Relaxed surfaces of Zr2V3Si4 (Pnma)

Miller indices refer to the conventional cell with roughly a = 6.5 Å, b = 12.5 Å, c = 6.6 Å. A slab's termination, or an adsorbate's site, needn't be the most stable one. Unless it was free, the lattice is the bulk crystal's, which may come from another functional.

A (201) slab (64 Si, 48 V and 32 Zr atoms), relaxed in r2SCAN:
144
Lattice="12.5146 0 0 0 14.7278 0 0 0 26.9322" pbc="T T F"
Si 9.386 8.861 7.533
Si 9.386 12.783 7.571
Si 0.558 8.759 8.055
Si 5.699 8.759 8.055
Zr 7.584 10.771 8.155
Zr 11.188 10.771 8.155
Si 6.82 5.241 8.39
Si 11.952 5.241 8.39
Si 3.129 5.827 8.391
V 3.129 8.655 8.371
Si 3.129 2.221 8.493
Zr 7.34 2.614 8.71
Zr 11.432 2.614 8.71
V 9.386 5.089 8.686
V 7.834 7.489 8.75
V 10.938 7.489 8.75
V 1.567 3.999 9.167
V 4.69 3.999 9.167
V 7.888 13.869 9.233
V 10.884 13.869 9.233
Si 0.566 12.598 9.417
Si 5.691 12.598 9.417
Zr 1.259 0.547 9.573
Zr 4.998 0.547 9.573
Si 9.386 0.976 9.583
V 1.628 10.335 9.678
V 4.629 10.335 9.678
Si 9.386 11.935 9.773
V 3.129 12.653 9.793
Zr 1.195 6.95 9.98
Zr 5.062 6.95 9.98
V 9.386 9.302 10.102
Si 6.743 9.155 10.212
Si 12.029 9.155 10.212
Si 9.386 3.19 10.398
Si 9.386 6.791 10.442
Si 3.129 5.11 10.713
Si 3.129 8.655 10.761
Si 0.511 2.73 10.915
Si 5.747 2.73 10.915
V 3.129 2.582 11.082
Zr 7.439 4.937 11.064
Zr 11.333 4.937 11.064
Si 3.129 14.641 11.308
V 9.386 13.85 11.43
Si 6.715 14.043 11.369
Si 12.057 14.043 11.369
V 7.837 1.505 11.523
V 10.935 1.505 11.523
Si 3.129 10.939 11.538
Zr 7.422 11.378 11.51
Zr 11.35 11.378 11.51
V 7.824 7.917 12.036
V 10.948 7.917 12.036
V 1.57 12.744 11.963
V 4.687 12.744 11.963
V 1.567 4.422 12.473
V 4.69 4.422 12.473
Zr 1.156 9.308 12.523
Zr 5.102 9.308 12.523
Si 0.522 6.637 12.593
Si 5.735 6.637 12.593
V 3.129 6.84 12.557
Si 9.386 9.707 12.6
Si 9.386 6.026 12.692
V 9.386 3.382 12.937
Zr 1.202 0.994 12.958
Zr 5.055 0.994 12.958
Si 6.774 3.17 13.098
Si 11.998 3.17 13.098
Si 9.386 0.883 13.318
Si 9.386 11.977 13.341
Si 3.129 2.751 13.592
Si 3.129 13.844 13.614
Si 0.517 11.558 13.834
Si 5.74 11.558 13.834
V 3.129 11.345 13.995
Zr 7.46 13.734 13.975
Zr 11.312 13.734 13.975
Si 3.129 8.702 14.24
Si 3.129 5.021 14.332
Si 6.779 8.09 14.339
Si 11.992 8.09 14.339
Zr 7.413 5.42 14.409
Zr 11.359 5.42 14.409
V 9.386 7.888 14.375
V 7.824 10.306 14.459
V 10.948 10.306 14.459
V 1.567 6.811 14.897
V 4.69 6.811 14.897
V 7.827 1.984 14.969
V 10.945 1.984 14.969
Zr 1.165 3.35 15.422
Zr 5.092 3.35 15.422
Si 9.386 3.789 15.394
V 1.58 13.223 15.409
V 4.677 13.223 15.409
V 3.129 0.878 15.502
Si 9.386 0.087 15.624
Si 0.458 0.685 15.563
Si 5.799 0.685 15.563
Zr 1.182 9.791 15.868
Zr 5.076 9.791 15.868
V 9.386 12.146 15.851
Si 6.768 11.998 16.017
Si 12.004 11.998 16.017
Si 9.386 6.072 16.172
Si 9.386 9.618 16.219
Si 3.129 7.936 16.49
Si 3.129 11.537 16.535
Si 0.486 5.573 16.72
Si 5.771 5.573 16.72
V 3.129 5.426 16.83
Zr 7.452 7.778 16.952
Zr 11.32 7.778 16.952
V 9.386 2.075 17.139
Si 3.129 2.793 17.159
V 7.886 4.393 17.254
V 10.886 4.393 17.254
Si 3.129 13.752 17.349
Zr 7.517 14.18 17.359
Zr 11.255 14.18 17.359
Si 6.823 2.13 17.516
Si 11.949 2.13 17.516
V 1.63 0.859 17.699
V 4.627 0.859 17.699
V 7.824 10.729 17.766
V 10.947 10.729 17.766
V 1.577 7.239 18.182
V 4.68 7.239 18.182
V 3.129 9.639 18.246
Zr 1.083 12.114 18.223
Zr 5.174 12.114 18.223
Si 9.386 12.507 18.44
Si 9.386 8.9 18.541
Si 0.563 9.487 18.542
Si 5.694 9.487 18.542
V 9.386 6.073 18.562
Zr 1.327 3.957 18.778
Zr 4.931 3.957 18.778
Si 6.815 5.968 18.878
Si 11.956 5.968 18.878
Si 3.129 1.944 19.361
Si 3.129 5.867 19.399

A (142) slab (80 Si, 60 V and 40 Zr atoms), relaxed in r2SCAN:
180
Lattice="14.5404 0 0 -6.0173 17.1871 0 0 0 25.5613" pbc="T T F"
Si 0.18 7.12 7.69
Zr 8.033 9.62 7.757
Si 3.9 11.848 7.769
Si 0.447 11.951 7.791
Zr 4.611 9.273 8.01
Si 3.723 15.547 7.959
V 9.176 3.341 8.147
Zr -0.714 14.429 8.066
Si 4.463 6.561 8.249
Si 6.199 11.442 8.227
Si 10.087 11.422 8.178
Si -2.548 16.498 8.193
V 0.016 9.526 8.254
V 5.365 13.829 8.26
V -2 11.695 8.407
Si 4.965 2.541 8.522
Si 1.454 2.645 8.494
Zr -4.036 14.126 8.463
Si 7.8 14.852 8.461
V 0.35 4.82 8.591
Si 6.621 7.569 8.551
V 2.303 13.431 8.602
Zr 0.854 0.014 8.695
V 8.993 0.617 8.754
Si 11.066 2.063 8.825
V 10.957 9.145 8.775
Si 1.504 15.794 8.795
Si 7.203 2.164 8.95
V 5.659 0.169 9.025
V 13.517 2.565 9.014
Zr 5.968 16.77 9.029
V 11.412 4.411 9.098
Zr 6.515 4.821 9.149
Si 10.799 6.839 9.233
V 2.167 10.759 9.234
Zr 3.278 4.441 9.467
Si 9.11 5.236 9.647
Zr 2.255 7.618 9.555
V 3.319 1.332 9.912
Zr 8.046 12.482 9.949
Zr -1.132 7.232 10.027
Si -1.708 9.904 10.002
Si 9.145 10.003 10.062
Si -2.017 13.472 10.127
V 8.53 7.602 10.152
V 6.613 9.639 10.295
V -0.174 11.85 10.264
Si -1.195 4.531 10.493
Si 4.065 9.469 10.519
Zr 4.681 12.089 10.529
Si 6.199 14.485 10.458
V 9.09 2.906 10.568
V 5.212 7.197 10.644
Si 0.564 9.392 10.609
V -3.489 11.492 10.645
V -2.716 15.796 10.63
Si 13.776 0.676 10.707
Si 10.223 0.648 10.807
Si 0.999 5.589 10.801
Zr 3.581 15.199 10.759
V 7.68 0.446 10.937
Si 2.107 12.771 10.883
V 5.723 2.525 11.015
V 8.444 15.443 11.007
Si -4.241 13.841 11.124
Zr 0.265 14.84 11.108
Zr 0.842 2.838 11.239
V 10.959 8.707 11.246
Si 1.521 0.159 11.275
Si 5.141 0.183 11.315
Si 5.088 4.905 11.503
Zr 12.02 2.49 11.64
Zr 11.016 5.582 11.761
Si 3.434 3.14 11.876
Si 6.98 7.908 12.128
V 6.104 16.555 12.104
Zr 7.665 5.234 12.17
Si 3.348 7.891 12.159
Si 6.745 11.445 12.197
V 2.835 5.528 12.393
V 8.554 9.83 12.375
Zr 2.28 10.444 12.354
V 0.854 7.619 12.474
Si 7.575 2.482 12.594
Si -1.658 7.45 12.633
Si 9.271 7.419 12.637
Si 0.412 12.506 12.616
Zr -1.081 10.072 12.698
V 3.282 0.872 12.772
V -0.525 5.184 12.79
V 5.228 9.471 12.767
V 6.052 13.772 12.795
Si -3.673 10.737 12.945
Zr -2.179 13.171 12.863
Si -1.602 15.793 12.928
Si 2.009 15.824 12.924
Si 9.722 3.574 12.967
V -4.115 15.624 13.087
V -0.078 0.528 13.168
Zr 9 12.799 13.207
V 2.726 13.414 13.186
Zr 9.633 0.822 13.391
Si 4.535 11.798 13.365
Si 4.301 15.335 13.433
Si 7.932 15.352 13.403
V 5.176 6.689 13.458
Si -0.677 2.916 13.685
Zr 6.282 0.474 13.8
Zr 5.278 3.566 13.921
Si 12.21 1.151 14.058
Si 12.156 5.873 14.246
Zr 1.916 3.218 14.322
Si 1.236 5.897 14.286
V 0.321 14.536 14.316
Si 0.981 9.402 14.437
V 11.575 3.531 14.546
Zr 11.016 8.403 14.454
V 9.618 5.61 14.624
V 2.836 7.8 14.554
Si 9.174 10.473 14.678
Si 1.758 0.467 14.76
Si 7.075 5.408 14.754
Zr 7.699 8.044 14.802
Si 3.522 5.38 14.854
V -0.544 7.447 14.932
V 0.229 11.751 14.916
V 6.068 16.046 14.918
V 8.208 3.15 14.993
Zr 6.599 11.155 15.032
Si 7.215 13.774 15.042
Si -3.824 13.851 14.953
Si 3.952 1.525 15.068
Si 5.082 8.759 15.104
V -3.087 11.393 15.298
V 4.667 13.604 15.266
Si -1.243 9.771 15.434
V 2.751 15.641 15.409
Si 2.135 13.24 15.499
Zr -2.129 16.011 15.534
V -0.562 4.724 15.649
Zr 3.234 10.761 15.613
Si -1.553 13.339 15.559
Si 8.187 0.82 15.914
Zr 9.025 15.625 16.006
Zr -0.521 1.615 16.095
V 9.113 12.484 16.327
Si 0.481 16.404 16.328
Zr 10.782 1.235 16.412
V 5.885 1.645 16.463
V 3.781 3.491 16.547
V 11.638 5.887 16.536
Zr 5.312 6.473 16.532
Si 10.094 3.892 16.612
Si 6.232 3.993 16.736
V 8.305 5.439 16.807
Si 9.776 7.449 16.766
V 0.324 14.098 16.786
Zr 1.904 6.042 16.866
V 2.407 1.236 16.97
Si 12.333 3.515 17.039
V 8.977 9.812 16.959
Si 4.659 15.674 17.01
Si 1.303 3.411 17.067
Si 3.48 8.391 17.1
Zr 0.775 9.117 17.098
V -1.26 11.548 17.154
V 5.915 9.414 17.301
Si 5.082 11.801 17.334
V -3.276 13.717 17.307
Si 6.817 16.682 17.312
V 8.122 2.715 17.414
Si -0.712 6.745 17.368
Si 1.193 11.821 17.383
Zr -2.546 8.814 17.495
Si 7.557 7.696 17.602
Zr 6.669 13.97 17.551
Si -3.707 11.293 17.77
Si 7.381 11.395 17.792
Zr 3.248 13.623 17.805
Si -3.44 16.123 17.871

A (102) slab (64 Si, 48 V and 32 Zr atoms), relaxed in r2SCAN:
144
Lattice="12.5146 0 0 0 14.5404 0 0 0 28.0648" pbc="T T F"
Si 9.386 9.578 7.567
Si 9.386 13.321 7.569
V 8 11.456 8.317
V 10.772 11.456 8.317
Si 6.783 2.341 8.73
Si 11.989 2.341 8.73
Zr 7.503 4.898 8.753
Zr 11.269 4.898 8.753
V 7.867 0.146 8.892
V 10.905 0.146 8.892
V 9.386 2.294 8.903
Zr 7.47 8.363 9.189
Zr 11.302 8.363 9.189
Si 0.509 10.554 9.191
Si 5.748 10.554 9.191
Si 3.129 13.049 9.434
Si 3.129 2.381 9.51
V 3.129 10.548 9.474
Si 9.386 6.524 9.708
Si 6.598 12.81 9.745
Si 12.174 12.81 9.745
Si 9.386 10.118 9.881
Zr 1.279 0.52 10.021
Zr 4.978 0.52 10.021
Si 0.646 6.493 10.025
Si 5.611 6.493 10.025
V 9.386 12.641 10.102
Si 9.386 4.247 10.494
Si 9.386 0.58 10.621
Zr 1.208 3.871 10.578
Zr 5.049 3.871 10.578
V 3.129 6.428 10.654
V 1.588 8.813 10.666
V 4.669 8.813 10.666
V 7.833 2.468 11.08
V 10.939 2.468 11.08
V 1.582 12.008 11.143
V 4.675 12.008 11.143
V 7.812 5.838 11.571
V 10.959 5.838 11.571
V 9.386 8.183 11.634
Zr 7.407 10.718 11.553
Zr 11.365 10.718 11.553
Si 3.129 13.897 11.678
Si 6.767 8.1 11.805
Si 12.005 8.1 11.805
Si 3.129 10.307 11.862
Zr 7.405 14.043 12.093
Zr 11.367 14.043 12.093
V 3.129 1.876 12.16
Si 0.533 1.807 12.265
Si 5.725 1.807 12.265
Si 3.129 4.427 12.352
Si 3.129 8.02 12.498
Si 9.386 12.288 12.685
Si 9.386 1.352 12.8
Si 6.747 4.005 12.78
Si 12.025 4.005 12.78
V 9.386 3.859 12.988
Zr 1.181 6.265 12.969
Zr 5.077 6.265 12.969
Si 0.507 12.202 13.309
Si 5.75 12.202 13.309
Si 9.386 6.356 13.401
Si 9.386 9.999 13.405
V 3.129 12.123 13.509
V 1.573 14.49 13.477
V 4.684 14.49 13.477
Zr 1.134 9.604 13.591
Zr 5.123 9.604 13.591
V 1.569 3.306 14.032
V 4.688 3.306 14.032
V 7.826 8.225 14.033
V 10.946 8.225 14.033
Zr 7.392 1.928 14.473
Zr 11.38 1.928 14.473
V 7.831 11.582 14.587
V 10.941 11.582 14.587
V 9.386 13.949 14.556
Si 3.129 1.533 14.66
Si 3.129 5.176 14.664
Si 6.764 13.871 14.755
Si 12.008 13.871 14.755
Zr 7.438 5.267 15.095
Zr 11.334 5.267 15.095
V 3.129 7.672 15.076
Si 0.49 7.527 15.285
Si 5.767 7.527 15.285
Si 3.129 10.179 15.265
Si 3.129 13.784 15.38
Si 9.386 3.511 15.567
Si 9.386 7.104 15.713
Si 6.79 9.724 15.8
Si 11.982 9.724 15.8
V 9.386 9.655 15.905
Zr 1.148 12.03 15.972
Zr 5.11 12.03 15.972
Si 9.386 1.225 16.202
Si 0.509 3.431 16.26
Si 5.748 3.431 16.26
V 3.129 3.349 16.431
Si 9.386 12.175 16.386
Zr 1.149 0.814 16.512
Zr 5.108 0.814 16.512
V 1.555 5.694 16.493
V 4.702 5.694 16.493
V 7.839 14.064 16.922
V 10.933 14.064 16.922
V 1.576 9.064 16.985
V 4.681 9.064 16.985
V 7.845 2.719 17.399
V 10.927 2.719 17.399
V 9.386 5.104 17.411
Si 3.129 10.952 17.443
Zr 7.466 7.661 17.487
Zr 11.306 7.661 17.487
Si 3.129 7.285 17.57
Si 6.904 5.039 18.04
Si 11.868 5.039 18.04
Zr 7.536 11.012 18.043
Zr 11.236 11.012 18.043
V 3.129 13.431 17.963
Si 3.129 1.414 18.184
Si 0.34 13.262 18.32
Si 5.917 13.262 18.32
Si 3.129 5.008 18.357
V 9.386 0.984 18.591
Si 9.386 9.151 18.555
Si 9.386 13.023 18.63
Si 6.767 0.978 18.874
Si 12.005 0.978 18.874
Zr 1.213 3.168 18.876
Zr 5.044 3.168 18.876
V 3.129 9.238 19.162
V 1.609 11.386 19.173
V 4.648 11.386 19.173
Zr 1.246 6.634 19.312
Zr 5.012 6.634 19.312
Si 0.526 9.191 19.335
Si 5.731 9.191 19.335
V 1.743 0.076 19.748
V 4.514 0.076 19.748
Si 3.129 1.954 20.498
Si 3.129 12.751 20.496

A (131) slab (64 Si, 48 V and 32 Zr atoms), relaxed in r2SCAN:
144
Lattice="9.2556 0 0 4.3315 18.6889 0 0 0 28.3844" pbc="T T F"
Si 9.621 15.597 7.35
V 9.936 13.25 7.776
V 10.958 17.422 8.18
Zr 8.131 17.737 8.253
V 11.797 14.715 8.409
Zr 3.489 11.801 8.472
V 7.517 14.715 8.531
Si 5.141 13.94 8.623
Si 5.794 0.93 8.715
Si 1.6 0.57 8.93
V 6.692 11.897 8.875
Si 2.528 4.076 9.237
Si 4.841 4.066 9.232
Si 7.214 9.596 9.182
Zr 5.115 16.605 9.236
V 3.638 1.854 9.399
Si 2.935 9.341 9.399
Zr 9.758 10.562 9.437
Si 10.351 7.837 9.487
Zr 3.614 6.584 9.717
Si 6.133 7.499 9.805
Si 8.578 12.961 9.808
Si 10.964 12.985 9.926
V 9.687 15.233 9.924
Zr 8.304 0.639 9.971
Si 8.3 3.376 9.959
Si 11.852 16.615 10.135
V 6.645 5.153 10.439
Si 7.553 16.342 10.396
V 5.115 9.641 10.572
Si 5.087 12.137 10.595
Zr 9.912 5.438 10.665
V 1.452 2.442 10.793
V 6.013 2.517 10.809
V 6.697 14.049 10.955
Zr 9.657 18.168 11.02
Zr 3.598 14.329 11.222
V 7.384 11.295 11.282
V 6.53 18.423 11.257
Zr 8.276 8.26 11.352
V 2.852 11.214 11.367
V 3.706 4.06 11.527
Si 3.751 1.653 11.719
V 2.155 8.495 11.7
Si 5.654 16.143 11.89
Si 9.809 10.448 12.059
Si 10.68 15.851 12.163
Si 2.707 6.203 12.318
Zr 9.768 13.133 12.324
Si 0.325 0.774 12.403
Si 7.194 0.75 12.44
V 12.782 17.235 12.351
Si 7.761 5.899 12.545
Zr 5.245 7.085 12.48
Si 5.844 4.379 12.64
Zr 8.337 3.198 12.765
Si 4.004 9.531 12.846
Si 6.408 9.552 12.806
Si 1.597 4.082 12.877
V 5.159 11.75 12.993
Zr 8.142 15.883 13.069
Si 7.234 13.166 13.169
Si 8.108 18.55 13.246
Si 3.026 12.875 13.419
V 2.162 1.798 13.6
Si 9.821 8.646 13.626
V 9.87 6.212 13.731
Zr 5.337 2.043 13.886
V 11.382 10.59 14.02
V 10.535 17.719 14.013
V 5.818 17.801 13.971
Zr 5.126 14.709 14.097
Zr 8.263 10.853 14.287
V 2.854 7.843 14.371
V 7.571 7.76 14.414
V 11.263 14.972 14.364
Zr 3.721 4.829 14.499
V 8.444 0.661 14.654
V 6.897 5.075 14.784
Si 12.825 16.915 14.758
Si 10.363 12.686 14.965
Si 5.281 7.012 15.139
Si 6.156 12.395 15.216
Zr 5.248 9.679 15.315
V 8.231 13.812 15.392
Si 7.461 2.791 15.508
Si 9.386 16.03 15.538
Zr 9.977 3.675 15.619
Si 6.981 16.009 15.579
Si 3.214 2.494 15.744
Si 1.297 0.973 15.839
Si 1.864 6.122 15.944
Zr 8.145 18.477 15.905
Si 8.733 6.099 15.982
V 9.863 8.327 16.033
Si 6.351 0.669 16.067
Zr 3.622 12.428 16.06
Si 2.71 9.711 16.222
Si 3.58 15.113 16.325
Si 7.735 9.419 16.494
Si 5.307 5.22 16.666
V 11.235 17.066 16.684
V 5.352 2.812 16.858
V 10.537 14.347 17.017
Zr 5.113 17.301 17.033
V 6.86 7.138 17.127
V 6.006 14.267 17.102
Zr 9.792 11.233 17.162
Zr 3.732 7.394 17.364
V 6.692 11.513 17.43
V 3.046 4.356 17.576
V 7.606 4.43 17.591
Zr 8.402 1.435 17.72
Si 8.303 13.424 17.789
V 8.274 15.92 17.812
V 2.413 1.72 17.946
Si 5.836 9.22 17.988
Si 10.793 8.946 18.25
Si 10.013 3.496 18.425
Zr 10.01 6.234 18.413
V 3.703 10.329 18.46
Si 11.682 12.576 18.458
Si 4.812 12.601 18.576
Si 7.256 18.063 18.579
Zr 5.444 0.289 18.668
Zr 3.632 15 18.947
Si 12.294 17.725 18.898
V 5.42 5.019 18.985
Si 10.454 16.221 18.986
Si 6.53 2.797 19.147
Zr 8.274 8.957 19.148
Si 4.217 2.807 19.153
Si 6.176 15.965 19.202
Si 7.458 6.302 19.454
V 6.698 13.664 19.509
Si 3.264 5.943 19.669
Si 8.249 11.621 19.762
V 5.872 10.846 19.854
Zr 9.9 13.761 19.912
V 10.848 10.846 19.975
Zr 5.258 7.825 20.132
V 2.432 8.14 20.204
V 3.453 12.311 20.608
Si 3.769 9.964 21.034

A (231) slab (80 Si, 60 V and 40 Zr atoms), relaxed in r2SCAN:
180
Lattice="14.7278 0 0 -3.0945 15.2547 0 0 0 26.9199" pbc="T T F"
Si 2.803 4.136 7.624
V 1.961 14.97 7.894
V 12.776 5.691 8.097
Si 2.703 7.835 8.065
Si -0.912 7.864 8.079
Si 0.686 10.963 8.241
Si 11.825 12.096 8.194
V 4.347 5.887 8.318
Si -0.716 3.575 8.39
Si 11.934 0.416 8.495
Si 0.813 0.505 8.489
Zr 9.321 5.509 8.51
V 11.363 7.799 8.64
Si 8.755 8.152 8.551
Si 4.96 8.258 8.594
Zr 7.828 13.196 8.557
Zr 4.879 2.774 8.702
Zr 0.981 5.864 8.72
V 6.779 9.798 8.682
Zr 3.324 10.402 8.667
Si 6.606 4.96 8.777
V -1.531 10.158 8.833
Si 6.917 0.988 8.88
Zr -0.641 13.407 8.86
V 4.256 13.889 8.899
Si 3.092 0.817 8.958
Zr 9.775 10.615 9.036
Si 2.061 12.804 8.955
V 9.352 0.56 9.084
Zr 11.362 3.042 9.055
V 10.741 14.138 9.062
Si 5.588 11.801 9.153
V 1.491 2.798 9.265
V 7.951 3.087 9.727
V 0.884 8.841 9.654
Si 3.16 4.539 9.927
V 13.772 1.459 10.008
Si 11.467 5.681 9.974
V 6.782 7.266 9.952
V 13.207 7.488 10.526
Si 11.544 9.392 10.532
Si 6.057 13.78 10.535
Zr 3.393 7.227 10.737
Si 7.963 9.403 10.669
Si 9.496 12.701 10.683
Zr 1.84 14.898 10.711
V 5.416 9.658 10.79
V 0.843 11.476 10.769
Si 8.054 5.269 10.853
V 1.506 0.214 10.97
Si 6.062 2.106 11.001
Si 9.713 2.074 10.994
Zr 13.727 4.452 10.973
Zr 12.169 12.052 11.006
Si 2.729 9.806 11.106
V 3.368 2.267 11.226
Si 0.705 6.745 11.242
Zr 9.783 7.465 11.172
Si -0.903 9.841 11.187
V 7.292 11.728 11.152
Zr 8.262 15.132 11.21
Zr 3.831 12.34 11.317
V 7.918 0.462 11.367
Zr 5.417 4.707 11.366
Si 10.945 14.514 11.481
Si 0.834 2.467 11.552
Si 11.964 2.524 11.624
V 10.243 4.413 11.634
Si -0.333 13.411 11.612
V 1.945 4.69 11.986
V 9.699 10.502 12.106
Si 5.629 7.439 12.217
Si 11.977 6.164 12.285
V 7.882 3.119 12.439
V 0.866 8.903 12.541
Si 3.204 0.218 12.829
Si 5.62 11.064 12.909
V 7.292 9.173 12.985
Si 1.976 11.115 12.959
Si 3.542 14.359 13.046
Zr 13.716 1.266 13.226
Si 2.155 6.872 13.226
Zr 12.148 8.879 13.183
V -0.536 11.31 13.216
V 9.669 13.137 13.164
Si 3.742 3.73 13.325
V 10.284 1.852 13.419
Si 0.088 3.785 13.397
Zr 7.781 6.121 13.396
Zr 6.213 13.706 13.374
Zr 5.42 1.548 13.546
Zr 3.852 9.133 13.524
Si 11.545 11.47 13.523
V 1.349 13.402 13.501
Si 7.892 11.525 13.595
V 12.169 3.945 13.704
Zr -0.515 6.376 13.737
Si 9.478 8.382 13.694
Zr -2.082 13.988 13.694
V 1.965 2.118 13.756
Si 8.091 0.896 13.874
V 4.341 6.082 13.935
Si 9.657 4.14 13.961
Si 6.014 4.191 14.011
Si 8.429 15.036 14.091
V 10.767 6.351 14.378
V 3.751 12.136 14.481
Si -0.343 9.091 14.635
Si 6.004 7.816 14.703
V 1.934 4.752 14.814
V 9.689 10.564 14.934
Si 11.966 1.844 15.308
V 1.391 10.842 15.286
Si -0.331 12.731 15.296
Si 0.688 0.74 15.439
Si 10.8 12.788 15.368
Zr 7.802 2.915 15.603
Zr 6.217 10.548 15.554
V 3.715 14.793 15.553
Zr 3.372 0.123 15.71
Si 12.536 5.413 15.733
Zr 1.85 7.79 15.748
Si 10.928 8.51 15.678
V 8.266 12.987 15.694
V 4.342 3.527 15.768
Si 8.904 5.449 15.814
Zr -0.535 3.202 15.914
Zr -2.094 10.803 15.947
Si 5.571 13.149 15.919
Si 1.921 13.181 15.926
V 10.127 15.041 15.95
V 6.217 5.596 16.13
Si 3.579 9.985 16.067
Zr 9.794 0.357 16.209
Si 2.137 2.554 16.237
V 10.79 3.779 16.151
Zr 8.241 8.027 16.183
Si 3.67 5.852 16.251
Si 5.576 1.475 16.385
Si 0.089 5.862 16.388
V -1.574 7.767 16.394
Si 0.166 9.573 16.946
V -2.139 13.796 16.912
V 4.851 7.988 16.968
Si 8.473 10.716 16.993
V 3.682 12.168 17.193
V 10.749 6.413 17.266
V 10.143 12.457 17.655
Si 6.045 3.454 17.766
V 2.281 14.694 17.836
V 0.893 1.117 17.858
Zr 1.858 4.64 17.884
Zr 0.271 12.213 17.865
V 7.378 1.366 18.021
Si 9.573 2.451 17.965
Si 4.716 14.267 18.04
Si 8.541 14.438 17.962
Zr 12.275 1.848 18.06
V 13.164 5.096 18.087
Si 5.027 10.295 18.143
V 4.855 5.457 18.238
Zr 10.653 9.39 18.2
Zr 6.754 12.481 18.218
Zr 8.309 4.852 18.253
Si 6.674 6.997 18.326
V 0.27 7.456 18.28
Zr 3.805 2.058 18.363
Si 2.878 7.102 18.369
Zr 2.312 9.746 18.41
Si 10.82 14.75 18.431
Si -0.301 14.839 18.425
Si 12.349 11.679 18.53
V 7.287 9.368 18.602
Si -0.192 3.159 18.726
Si 10.948 4.292 18.679
Si 12.545 7.391 18.841
V -1.143 9.564 18.823
Si 8.93 7.42 18.855
V 9.672 0.284 19.025
Si 8.83 11.119 19.296

A (021) slab (48 Si, 36 V and 24 Zr atoms), relaxed in r2SCAN:
108
Lattice="6.4745 0 0 0 18.21 0 0 0 27.6236" pbc="T T F"
Si 3.036 3.518 7.383
Si 4.412 8.668 7.491
Si 5.327 12.667 7.465
Zr 3.269 6.196 7.629
V 4.036 1.479 7.938
Si 2.031 18.146 7.911
Zr 0.006 10.308 8.097
V 5.351 15.104 8.053
Si 4.208 17.212 8.122
V 5.307 3.973 8.284
Zr 6.424 6.963 8.336
Si 1.196 4.622 8.391
Si 2.162 8.523 8.446
V 1.169 2.148 8.534
V 1.019 13.202 8.455
Si 3.445 13.673 8.481
V 2.266 15.765 8.655
Zr 3.364 10.982 8.785
Zr 6.468 17.701 9.684
Si 5.413 2.038 9.818
Si 4.522 5.82 9.841
Si 0.282 14.987 9.921
V 4.272 8.354 10.032
V 5.459 12.91 10.063
Si 1.133 11.513 10.232
Zr 3.168 3.536 10.252
V 4.284 15.496 10.309
V 2.163 6.538 10.392
Zr 3.275 0.268 10.483
Si 5.409 10.447 10.588
V 1.081 9.092 10.709
V 2.197 13.645 10.764
Si 1.087 1.74 10.963
Zr 6.468 4.304 10.966
Si 6.216 7.07 10.99
Si 1.949 16.209 11.059
Si 2.996 8.244 12.087
Zr 3.236 10.996 12.066
Si 4.325 13.556 12.118
Si 5.199 17.327 12.07
V 5.437 1.623 12.298
V 4.289 6.203 12.315
Si 2.158 4.861 12.441
V 5.417 8.817 12.645
Zr 0.029 15.044 12.645
V 1.062 17.996 12.742
Si 4.324 3.742 12.791
Zr 6.455 11.758 12.783
V 2.198 2.409 13.034
V 1.054 6.962 13.025
Si 1.291 9.467 13.234
Si 2.169 13.257 13.239
Si 3.495 0.356 13.25
Zr 3.274 15.807 13.358
Zr 0.037 4.301 14.265
Si 0.258 1.542 14.373
Si 5.406 6.851 14.385
Si 4.528 10.641 14.39
V 4.291 13.146 14.599
V 5.436 17.699 14.589
Zr 3.218 8.35 14.841
Si 1.087 16.366 14.833
V 4.3 2.112 14.882
Zr 3.266 5.063 14.979
V 2.18 11.291 14.979
Si 5.396 15.247 15.183
V 2.2 0.275 15.326
V 1.052 13.904 15.308
Si 1.088 6.552 15.505
Si 6.234 11.864 15.537
Si 1.962 2.781 15.554
Zr 6.473 9.112 15.558
Si 5.186 3.899 16.565
Si 2.978 13.038 16.633
Si 4.324 0.158 16.661
Zr 3.231 15.804 16.657
V 5.434 6.463 16.86
V 4.318 11.016 16.914
Si 2.172 9.661 17.036
Zr 0.037 1.629 17.141
V 5.4 13.57 17.231
V 1.047 4.612 17.314
Si 4.37 8.595 17.392
Zr 6.405 16.572 17.372
V 2.222 7.198 17.561
V 1.034 11.753 17.592
Si 3.519 5.121 17.702
Si 1.284 14.287 17.783
Si 2.176 18.07 17.806
Zr 3.231 2.407 17.939
Zr 0.127 9.126 18.839
V 5.503 4.343 18.969
Si 0.208 6.435 19.143
V 4.407 17.96 19.089
V 4.256 6.906 19.169
Si 5.4 11.585 19.178
Si 4.434 15.486 19.232
Zr 3.187 13.145 19.288
V 2.07 16.135 19.34
Si 0.971 2.896 19.502
Zr 3.243 9.8 19.527
V 2.114 5.004 19.57
V 0.799 0.419 19.685
Si 5.269 1.962 19.712
Zr 0.032 13.912 19.995
Si 1.175 11.44 20.132
Si 2.089 7.44 20.158
Si 6.273 16.59 20.241
